Relaxed structures from a DFT study of a free-standing 1.08 nm thick (010) film of PtSi (Pnma); 6 atomic layers

They can include metastable forms, forms that only their symmetry keeps from distorting, and reference structures, such as a clean host or a free molecule. Many lattices were held, and may come from another functional.

A film (12 Pt and 12 Si atoms), relaxed in PBEsol:
24
Lattice="5.6158 0 0 0 5.953 0 0 0 24" pbc="T T F"
Si 4.607 3.35 7.544
Si 1.799 5.579 7.544
Pt 5.57 1.166 7.743
Pt 2.762 1.81 7.743
Si 3.846 0.474 9.314
Si 1.038 2.503 9.314
Pt 2.803 4.171 9.321
Pt 5.611 4.758 9.321
Pt 0.017 1.151 11.122
Pt 2.825 1.825 11.122
Si 4.615 3.458 11.092
Si 1.807 5.471 11.092
Si 3.809 0.482 12.908
Si 1.001 2.495 12.908
Pt 2.79 4.128 12.878
Pt 5.598 4.802 12.878
Pt 0.005 1.195 14.679
Pt 2.813 1.782 14.679
Si 4.578 3.45 14.686
Si 1.77 5.479 14.686
Pt 2.854 4.143 16.257
Pt 0.046 4.786 16.257
Si 3.817 0.374 16.456
Si 1.009 2.603 16.456

A film (12 Pt and 12 Si atoms), relaxed in r2SCAN:
24
Lattice="5.6158 0 0 0 5.953 0 0 0 24" pbc="T T F"
Si 4.602 3.343 7.511
Si 1.794 5.586 7.511
Pt 5.566 1.164 7.711
Pt 2.758 1.812 7.711
Si 3.839 0.477 9.285
Si 1.031 2.5 9.285
Pt 2.777 4.186 9.3
Pt 5.585 4.743 9.3
Pt 0.033 1.161 11.115
Pt 2.841 1.816 11.115
Si 4.612 3.458 11.088
Si 1.804 5.471 11.088
Si 3.812 0.482 12.912
Si 1.004 2.494 12.912
Pt 2.775 4.137 12.885
Pt 5.583 4.792 12.885
Pt 0.031 1.21 14.7
Pt 2.839 1.767 14.7
Si 4.585 3.453 14.715
Si 1.777 5.476 14.715
Pt 2.857 4.14 16.289
Pt 0.05 4.789 16.289
Si 3.821 0.366 16.489
Si 1.014 2.61 16.489
